Relaxed surfaces of Tm6ZnSb2 (P-62m)

Miller indices refer to the conventional cell with roughly a = 8.2 Å, c = 4.1 Å. A slab's termination, or an adsorbate's site, needn't be the most stable one. Unless it was free, the lattice is the bulk crystal's, which may come from another functional.

A (0001) slab with Zn beyond the crystal's formula (Sb10Tm30Zn6, net moment 18.9 μB), relaxed in r2SCAN:
46
Lattice="8.07 0 0 0 13.9776 0 0 0 23.6641" pbc="T T F"
Tm 1.047 1.78 7.607
Sb 8.063 4.65 7.649
Tm 5.075 5.214 7.563
Tm 1.943 6.996 7.592
Sb 4.063 2.34 7.65
Tm 5.013 8.935 7.745
Sb 8.045 9.312 7.682
Tm 1.17 12.145 7.774
Tm 5.921 13.86 7.759
Zn 4.036 11.661 8.549
Zn 0 0.055 9.646
Zn 4.037 6.94 9.612
Tm 6.438 2.828 9.737
Tm 2.408 4.179 9.712
Tm 7.28 6.976 9.738
Tm 3.206 0.151 9.835
Tm 2.34 9.679 9.826
Tm 6.573 11.139 9.85
Tm 6.104 0.007 11.832
Tm 0.955 1.724 11.832
Sb 4.045 2.407 11.832
Sb 8.065 4.665 11.832
Tm 5.019 5.318 11.832
Tm 2.114 6.935 11.832
Tm 4.987 8.672 11.832
Sb 8.062 9.242 11.832
Sb 4.048 11.646 11.832
Tm 1.02 12.306 11.832
Tm 3.206 0.151 13.829
Tm 2.34 9.679 13.838
Tm 6.573 11.139 13.814
Tm 6.438 2.828 13.927
Tm 7.28 6.976 13.926
Zn 0 0.055 14.019
Tm 2.408 4.179 13.952
Zn 4.037 6.94 14.052
Zn 4.036 11.661 15.115
Tm 5.013 8.935 15.919
Tm 1.17 12.145 15.89
Tm 5.921 13.86 15.905
Sb 4.063 2.34 16.014
Sb 8.063 4.65 16.015
Sb 8.045 9.312 15.982
Tm 1.047 1.78 16.057
Tm 5.075 5.214 16.102
Tm 1.943 6.996 16.072

A (0001) slab with Sb2Tm3 beyond the crystal's formula (Sb6Tm15Zn2, net moment 9.1 μB), relaxed in r2SCAN:
23
Lattice="8.07 0 0 -4.035 6.9888 0 0 0 23.6641" pbc="T T F"
Tm 5.966 0 7.628
Tm 1.052 1.822 7.628
Tm -2.983 5.167 7.628
Sb 4.035 2.33 7.694
Sb 0 4.659 7.694
Zn 0 0 9.616
Tm 3.234 0 9.771
Tm -1.617 2.8 9.771
Tm 2.418 4.188 9.771
Tm 6.12 0 11.832
Tm 0.975 1.688 11.832
Sb 4.035 2.33 11.832
Sb 0 4.659 11.832
Tm -3.06 5.3 11.832
Tm 3.234 0 13.893
Tm -1.617 2.8 13.893
Tm 2.418 4.188 13.893
Zn 0 0 14.048
Tm 5.966 0 16.036
Tm 1.052 1.822 16.036
Sb 4.035 2.33 15.97
Sb 0 4.659 15.97
Tm -2.983 5.167 16.036

A (0001) slab with Tm3Zn2 beyond the crystal's formula (Sb4Tm15Zn4, net moment 10 μB), relaxed in r2SCAN:
23
Lattice="8.07 0 0 -4.035 6.9888 0 0 0 23.6641" pbc="T T F"
Sb 4.035 2.33 7.632
Tm 0.975 1.888 7.705
Tm -2.887 5.2 7.705
Tm 1.912 6.889 7.705
Zn 0 4.659 8.426
Zn 0 0 9.648
Tm 3.224 0.107 9.78
Tm 6.365 2.739 9.78
Tm 2.516 4.143 9.78
Tm 0.937 1.708 11.832
Sb 4.035 2.33 11.832
Sb 0 4.659 11.832
Tm -3.024 5.323 11.832
Tm 2.087 6.946 11.832
Tm 3.224 0.107 13.884
Tm 6.365 2.739 13.884
Tm 2.516 4.143 13.884
Zn 0 0 14.016
Zn 0 4.659 15.238
Tm 0.975 1.888 15.959
Sb 4.035 2.33 16.032
Tm -2.887 5.2 15.959
Tm 1.912 6.889 15.959

A (0001) slab with Sb2Tm6 beyond the crystal's formula (Sb14Tm42Zn6, net moment 29.8 μB), relaxed in r2SCAN:
62
Lattice="8.07 0 0 0 13.9776 0 0 0 27.8462" pbc="T T F"
Tm 1.052 1.787 7.587
Tm 5.092 5.185 7.575
Tm 1.955 7.015 7.615
Sb 4.053 2.318 7.671
Sb 0.016 4.659 7.674
Tm 5.053 8.815 7.732
Sb 8.056 9.326 7.704
Tm 6.002 13.939 7.706
Tm 1.024 12.202 7.758
Zn 8.065 0.12 9.632
Zn 4.037 6.89 9.613
Tm 3.259 0.005 9.773
Tm 6.434 2.833 9.767
Tm 2.417 4.156 9.751
Tm 7.282 6.981 9.755
Tm 2.415 9.821 9.777
Tm 6.428 11.161 9.798
Tm 0.976 12.303 11.741
Tm 0.968 1.69 11.849
Sb 4.03 2.333 11.85
Sb 0.002 4.666 11.847
Tm 2.101 6.987 11.809
Tm 5.002 8.683 11.767
Sb 0.004 9.316 11.844
Tm 6.11 13.975 11.805
Tm 5.01 5.306 11.854
Sb 4.028 11.65 11.871
Tm 6.427 2.832 13.923
Tm 2.392 4.162 13.923
Zn 4.034 7.046 13.923
Tm 7.307 7.01 13.923
Tm 2.402 9.812 13.923
Tm 6.46 11.158 13.923
Zn 0.004 13.92 13.923
Tm 3.252 13.97 13.923
Tm 0.968 1.69 15.997
Sb 4.03 2.333 15.997
Sb 0.002 4.666 15.999
Tm 5.01 5.306 15.992
Tm 2.101 6.987 16.037
Sb 0.004 9.316 16.002
Sb 4.028 11.65 15.975
Tm 6.11 13.975 16.041
Tm 5.002 8.683 16.079
Tm 0.976 12.303 16.105
Tm 6.428 11.161 18.048
Tm 3.259 0.005 18.073
Tm 6.434 2.833 18.079
Tm 2.417 4.156 18.095
Tm 7.282 6.981 18.091
Tm 2.415 9.821 18.069
Zn 8.065 0.12 18.214
Zn 4.037 6.89 18.233
Tm 5.053 8.815 20.114
Sb 8.056 9.326 20.142
Tm 1.024 12.202 20.088
Tm 6.002 13.939 20.14
Sb 4.053 2.318 20.176
Sb 0.016 4.659 20.172
Tm 1.955 7.015 20.231
Tm 1.052 1.787 20.259
Tm 5.092 5.185 20.271

A (0001) slab with Sb4Tm8 beyond the crystal's formula (Sb12Tm32Zn4, net moment 19.5 μB), relaxed in r2SCAN:
48
Lattice="8.07 0 0 0 13.9776 0 0 0 27.8462" pbc="T T F"
Tm 6.385 11.097 8.048
Tm 6.094 0.011 9.705
Tm 1.104 1.865 9.736
Tm 5.079 5.148 9.745
Tm 1.931 6.958 9.743
Tm 0.981 12.273 9.705
Sb 4.069 2.311 9.803
Sb 8.067 4.653 9.797
Tm 4.972 8.665 9.77
Sb 8.053 9.319 9.768
Sb 4.022 11.66 9.778
Zn 0.041 0.06 11.736
Zn 3.989 6.923 11.759
Tm 2.379 9.809 11.849
Tm 6.462 11.208 11.789
Tm 3.27 0.019 11.863
Tm 6.469 2.821 11.877
Tm 2.43 4.181 11.88
Tm 7.271 6.966 11.855
Tm 6.152 0.008 13.923
Tm 1.01 1.716 13.923
Sb 4.062 2.328 13.923
Sb 0.003 4.666 13.923
Tm 5.015 5.296 13.923
Tm 2.058 6.996 13.923
Tm 4.996 8.689 13.923
Sb 8.05 9.338 13.923
Sb 4.047 11.66 13.923
Tm 0.979 12.308 13.923
Tm 3.27 0.019 15.983
Tm 6.469 2.821 15.97
Tm 2.43 4.181 15.966
Tm 7.271 6.966 15.991
Tm 2.379 9.809 15.997
Zn 0.041 0.06 16.11
Zn 3.989 6.923 16.087
Tm 6.462 11.208 16.057
Sb 4.069 2.311 18.043
Sb 8.067 4.653 18.05
Tm 6.094 0.011 18.141
Tm 1.104 1.865 18.111
Tm 5.079 5.148 18.101
Tm 1.931 6.958 18.104
Tm 4.972 8.665 18.076
Sb 8.053 9.319 18.078
Sb 4.022 11.66 18.068
Tm 0.981 12.273 18.141
Tm 6.385 11.097 19.799

A (0001) slab with Sb8Tm18 beyond the crystal's formula (Sb16Tm42Zn4, net moment 28.1 μB), relaxed in r2SCAN:
62
Lattice="8.07 0 0 0 13.9776 0 0 0 27.8462" pbc="T T F"
Tm 5.085 5.163 7.579
Tm 1.926 6.989 7.594
Tm 5.085 8.814 7.579
Sb 4.038 2.336 7.71
Sb 0.004 4.671 7.713
Sb 0.004 9.307 7.713
Sb 4.038 11.642 7.71
Tm 6.092 0 8.041
Tm 1.02 1.754 7.995
Tm 1.02 12.224 7.995
Zn 4.048 6.989 9.599
Tm 6.346 2.955 9.834
Tm 2.435 4.193 9.787
Tm 7.256 6.989 9.769
Tm 2.435 9.785 9.787
Tm 6.346 11.022 9.834
Tm 3.416 0 9.851
Tm 6.137 0 11.702
Tm 0.962 1.678 11.651
Tm 0.962 12.3 11.651
Tm 2.085 6.989 11.819
Sb 4.02 2.352 11.92
Sb 0.007 4.677 11.867
Tm 5.004 5.313 11.867
Tm 5.004 8.665 11.867
Sb 0.007 9.3 11.867
Sb 4.02 11.626 11.92
Zn 0.04 0 13.923
Tm 3.194 0 13.923
Tm 6.486 2.783 13.923
Tm 2.368 4.152 13.923
Zn 3.986 6.989 13.923
Tm 7.323 6.989 13.923
Tm 2.368 9.826 13.923
Tm 6.486 11.195 13.923
Sb 4.02 2.352 15.926
Sb 4.02 11.626 15.926
Sb 0.007 4.677 15.979
Tm 5.004 5.313 15.979
Tm 2.085 6.989 16.027
Tm 5.004 8.665 15.979
Sb 0.007 9.3 15.979
Tm 6.137 0 16.144
Tm 0.962 1.678 16.195
Tm 0.962 12.3 16.195
Tm 3.416 0 17.995
Tm 6.346 2.955 18.013
Tm 6.346 11.022 18.013
Tm 2.435 4.193 18.059
Tm 7.256 6.989 18.077
Tm 2.435 9.785 18.059
Zn 4.048 6.989 18.247
Tm 6.092 0 19.805
Tm 1.02 1.754 19.851
Tm 1.02 12.224 19.851
Sb 4.038 2.336 20.136
Sb 0.004 4.671 20.133
Sb 0.004 9.307 20.133
Sb 4.038 11.642 20.136
Tm 5.085 5.163 20.268
Tm 1.926 6.989 20.252
Tm 5.085 8.814 20.268

A (0001) slab with Sb2Tm11 beyond the crystal's formula (Sb6Tm23Zn2, net moment 8 μB), relaxed in r2SCAN:
31
Lattice="8.07 0 0 -4.035 6.9888 0 0 0 27.8462" pbc="T T F"
Tm 0 0 6.985
Tm 3.426 0 7.789
Tm -1.713 2.967 7.789
Tm 2.322 4.022 7.789
Tm 6.174 0 9.712
Tm 0.948 1.642 9.712
Tm -3.087 5.347 9.712
Sb 4.035 2.33 9.775
Sb 0 4.659 9.775
Zn 0 0 11.846
Tm 3.278 0 11.829
Tm -1.639 2.839 11.829
Tm 2.396 4.15 11.829
Tm 6.114 0 13.923
Tm 0.978 1.694 13.923
Sb 4.035 2.33 13.923
Sb 0 4.659 13.923
Tm -3.057 5.295 13.923
Zn 0 0 16
Tm 3.278 0 16.017
Tm -1.639 2.839 16.017
Tm 2.396 4.15 16.017
Tm 6.174 0 18.134
Tm 0.948 1.642 18.134
Sb 4.035 2.33 18.071
Sb 0 4.659 18.071
Tm -3.087 5.347 18.134
Tm 3.426 0 20.057
Tm -1.713 2.967 20.057
Tm 2.322 4.022 20.057
Tm 0 0 20.861
